Relaxed crystal structures

Ba8HfTi7O24 (I4mm), relaxed in r2SCAN:
{"group": "I4mm", "cell": {"a": 8.004, "c": 16.408}, "sites": [["Ba", "8c", 0.2456, 0.2456, 0], ["Ba", "8c", 0.2483, 0.2483, 0.2525], ["Hf", "2a", 0, 0, 0.6262], ["Ti", "2a", 0, 0, 0.1311], ["Ti", "2a", 0, 0, 0.3797], ["Ti", "2a", 0, 0, 0.877], ["Ti", "4b", 0, 0.5, 0.1319], ["Ti", "4b", 0, 0.5, 0.3809], ["O", "2a", 0, 0, 0.2435], ["O", "2a", 0, 0, 0.4927], ["O", "2a", 0, 0, 0.7496], ["O", "2a", 0, 0, 0.9913], ["O", "4b", 0, 0.5, 0.2432], ["O", "4b", 0, 0.5, 0.4914], ["O", "8d", 0.2488, 0, 0.3715], ["O", "8d", 0.2488, 0, 0.1221], ["O", "8d", 0.2513, 0, 0.8718], ["O", "8d", 0.2582, 0, 0.6202]]}

Sr8HfTi7O24 (I4mm), relaxed in r2SCAN:
{"group": "I4mm", "cell": {"a": 7.863, "c": 15.807}, "sites": [["Sr", "8c", 0.2453, 0.2453, 0], ["Sr", "8c", 0.2465, 0.2465, 0.253], ["Hf", "2a", 0, 0, 0.6243], ["Ti", "2a", 0, 0, 0.126], ["Ti", "2a", 0, 0, 0.3745], ["Ti", "2a", 0, 0, 0.8758], ["Ti", "4b", 0, 0.5, 0.1289], ["Ti", "4b", 0, 0.5, 0.3784], ["O", "2a", 0, 0, 0.2466], ["O", "2a", 0, 0, 0.4928], ["O", "2a", 0, 0, 0.7524], ["O", "2a", 0, 0, 0.9979], ["O", "4b", 0, 0.5, 0.2471], ["O", "4b", 0, 0.5, 0.4957], ["O", "8d", 0.25, 0, 0.3702], ["O", "8d", 0.2493, 0, 0.1224], ["O", "8d", 0.2502, 0, 0.8738], ["O", "8d", 0.258, 0, 0.6202]]}

Sr8HfTi7O24 (I4mm), relaxed in r2SCAN+U:
{"group": "I4mm", "cell": {"a": 7.874, "c": 15.778}, "sites": [["Sr", "8c", 0.2458, 0.2458, 0], ["Sr", "8c", 0.2465, 0.2465, 0.2528], ["Hf", "2a", 0, 0, 0.6248], ["Ti", "2a", 0, 0, 0.1258], ["Ti", "2a", 0, 0, 0.3745], ["Ti", "2a", 0, 0, 0.8761], ["Ti", "4b", 0, 0.5, 0.1282], ["Ti", "4b", 0, 0.5, 0.3779], ["O", "2a", 0, 0, 0.2481], ["O", "2a", 0, 0, 0.4941], ["O", "2a", 0, 0, 0.7537], ["O", "2a", 0, 0, 0.9995], ["O", "4b", 0, 0.5, 0.2487], ["O", "4b", 0, 0.5, 0.4974], ["O", "8d", 0.2501, 0, 0.3717], ["O", "8d", 0.2493, 0, 0.1238], ["O", "8d", 0.2501, 0, 0.8753], ["O", "8d", 0.2577, 0, 0.6223]]}

Ra8HfZr7O24 (I4/mmm), relaxed in r2SCAN:
{"group": "I4/mmm", "cell": {"a": 8.483, "c": 16.967}, "sites": [["Ra", "16m", 0.2499, 0.2499, 0.1249], ["Hf", "2a", 0, 0, 0], ["Zr", "2b", 0, 0, 0.5], ["Zr", "4c", 0, 0.5, 0], ["Zr", "4d", 0, 0.5, 0.25], ["Zr", "4e", 0, 0, 0.2497], ["O", "4e", 0, 0, 0.1243], ["O", "4e", 0, 0, 0.3749], ["O", "8g", 0, 0.5, 0.1249], ["O", "8i", 0.2489, 0, 0], ["O", "8j", 0.2499, 0.5, 0], ["O", "16n", 0, 0.25, 0.2498]]}

Ba8HfZr7O24 (I4/mmm), relaxed in r2SCAN:
{"group": "I4/mmm", "cell": {"a": 8.403, "c": 16.806}, "sites": [["Ba", "16m", 0.2498, 0.2498, 0.1249], ["Hf", "2a", 0, 0, 0], ["Zr", "2b", 0, 0, 0.5], ["Zr", "4c", 0, 0.5, 0], ["Zr", "4d", 0, 0.5, 0.25], ["Zr", "4e", 0, 0, 0.2497], ["O", "4e", 0, 0, 0.1243], ["O", "4e", 0, 0, 0.3748], ["O", "8g", 0, 0.5, 0.1249], ["O", "8i", 0.249, 0, 0], ["O", "8j", 0.2499, 0.5, 0], ["O", "16n", 0, 0.25, 0.2497]]}

Ba8HfTi7O24 (I4/mmm), relaxed in r2SCAN:
{"group": "I4/mmm", "cell": {"a": 8.036, "c": 16.066}, "sites": [["Ba", "16m", 0.2528, 0.2528, 0.1262], ["Hf", "2a", 0, 0, 0], ["Ti", "2b", 0, 0, 0.5], ["Ti", "4c", 0, 0.5, 0], ["Ti", "4d", 0, 0.5, 0.25], ["Ti", "4e", 0, 0, 0.2501], ["O", "4e", 0, 0, 0.1297], ["O", "4e", 0, 0, 0.3756], ["O", "8g", 0, 0.5, 0.1258], ["O", "8i", 0.2577, 0, 0], ["O", "8j", 0.2507, 0.5, 0], ["O", "16n", 0, 0.25, 0.2508]]}

Ra8HfTi7O24 (I4mm), relaxed in r2SCAN:
{"group": "I4mm", "cell": {"a": 8.055, "c": 17.217}, "sites": [["Ra", "8c", 0.2453, 0.2453, 0], ["Ra", "8c", 0.2483, 0.2483, 0.2525], ["Hf", "2a", 0, 0, 0.6273], ["Ti", "2a", 0, 0, 0.1342], ["Ti", "2a", 0, 0, 0.3847], ["Ti", "2a", 0, 0, 0.8762], ["Ti", "4b", 0, 0.5, 0.1332], ["Ti", "4b", 0, 0.5, 0.3817], ["O", "2a", 0, 0, 0.2378], ["O", "2a", 0, 0, 0.4907], ["O", "2a", 0, 0, 0.7431], ["O", "2a", 0, 0, 0.9811], ["O", "4b", 0, 0.5, 0.2373], ["O", "4b", 0, 0.5, 0.485], ["O", "8d", 0.2475, 0, 0.3714], ["O", "8d", 0.2484, 0, 0.1208], ["O", "8d", 0.2522, 0, 0.8688], ["O", "8d", 0.2586, 0, 0.6182]]}

Ba8HfSn7O24 (I4/mmm), relaxed in r2SCAN:
{"group": "I4/mmm", "cell": {"a": 8.273, "c": 16.548}, "sites": [["Ba", "16m", 0.2513, 0.2513, 0.1256], ["Hf", "2a", 0, 0, 0], ["Sn", "2b", 0, 0, 0.5], ["Sn", "4c", 0, 0.5, 0], ["Sn", "4d", 0, 0.5, 0.25], ["Sn", "4e", 0, 0, 0.2496], ["O", "4e", 0, 0, 0.1255], ["O", "4e", 0, 0, 0.3746], ["O", "8g", 0, 0.5, 0.1253], ["O", "8i", 0.2514, 0, 0], ["O", "8j", 0.2506, 0.5, 0], ["O", "16n", 0, 0.2501, 0.2499]]}
